Relaxed structures from a DFT study of CO adsorbed on fluorinated monoclinic HfO2(001), with 7.6 bridging F per nm²

They can include metastable forms and reference structures, such as a clean host or a free molecule. Learned potentials proposed many of the starting structures, and made any amorphous part.

A slab (CF16Hf32O57), relaxed in r2SCAN+rVV10 with the first 28 atoms held:
106
Lattice="10.179 0 0 0 10.3684 0 0 0 27" pbc="T T F"
F 4.031 1.17 5
F 9.121 1.17 5
F 4.032 6.354 5
F 9.121 6.354 5
O 4.256 3.743 5.235
O 9.346 3.743 5.235
O 4.256 8.927 5.235
O 9.346 8.927 5.235
F 1.398 0.967 5.609
F 6.487 0.967 5.609
F 1.398 6.151 5.609
F 6.488 6.151 5.609
Hf 3.034 4.912 6.149
Hf 8.123 4.912 6.149
Hf 3.034 10.096 6.149
Hf 8.123 10.096 6.149
Hf 0.001 2.387 6.374
Hf 5.09 2.387 6.374
Hf 0.001 7.572 6.374
Hf 5.09 7.572 6.374
O 1.676 3.53 6.748
O 6.765 3.53 6.748
O 1.676 8.714 6.748
O 6.765 8.714 6.748
O 3.606 1.24 7.465
O 8.695 1.24 7.466
O 3.606 6.424 7.466
O 8.695 6.424 7.465
O 4.036 3.889 7.773
O 9.128 3.889 7.771
O 4.037 9.073 7.77
O 9.127 9.073 7.769
O 0.853 1.598 8.263
O 5.943 1.597 8.262
O 0.853 6.781 8.264
O 5.941 6.782 8.265
Hf 2.458 2.775 8.668
Hf 7.55 2.774 8.665
Hf 2.461 7.958 8.666
Hf 7.55 7.957 8.664
Hf 4.707 0.226 9.112
Hf 9.796 0.227 9.112
Hf 4.707 5.411 9.115
Hf 9.801 5.409 9.115
O 6.361 4.22 9.448
O 1.272 4.217 9.458
O 1.269 9.402 9.45
O 6.357 9.399 9.451
O 3.139 1.326 10.055
O 8.229 1.325 10.054
O 3.139 6.509 10.058
O 8.231 6.509 10.056
O 8.71 3.845 10.346
O 3.616 9.029 10.345
O 8.704 9.031 10.342
O 3.618 3.848 10.355
O 0.398 0.955 10.951
O 5.483 0.951 10.95
O 0.397 6.134 10.958
O 5.484 6.133 10.957
Hf 2.059 4.949 11.302
Hf 7.141 4.941 11.286
Hf 2.053 10.13 11.286
Hf 7.139 10.129 11.285
Hf 4.295 2.4 11.738
Hf 9.392 2.404 11.736
Hf 4.291 7.581 11.74
Hf 9.378 7.583 11.732
O 5.926 3.545 12.111
O 0.833 3.562 12.133
O 5.909 8.749 12.13
O 0.815 8.752 12.12
O 2.71 1.29 12.642
O 7.81 1.282 12.636
O 2.713 6.475 12.648
O 7.79 6.467 12.641
O 8.255 3.936 12.927
O 3.155 9.124 12.923
O 8.248 9.118 12.924
O 3.169 3.949 12.952
O 5.076 1.638 13.652
O 10.16 1.662 13.666
O 5.053 6.852 13.673
O 10.134 6.854 13.654
Hf 1.672 2.781 14.027
Hf 6.762 2.763 14.006
Hf 1.65 7.965 14.009
Hf 6.753 7.962 14.014
Hf 3.715 0.263 14.259
Hf 8.808 0.267 14.259
Hf 3.707 5.468 14.313
Hf 8.798 5.453 14.262
F 5.37 4.174 14.717
F 0.28 4.228 14.766
F 0.282 9.413 14.773
F 5.369 9.4 14.777
O 2.494 1.427 15.185
O 7.585 1.427 15.184
O 2.401 6.597 15.175
O 7.568 6.613 15.187
F 2.732 3.987 15.424
F 7.811 3.995 15.395
F 2.742 9.163 15.391
F 7.822 9.175 15.391
O 4.796 5.991 16.574
C 5.372 6.205 17.523
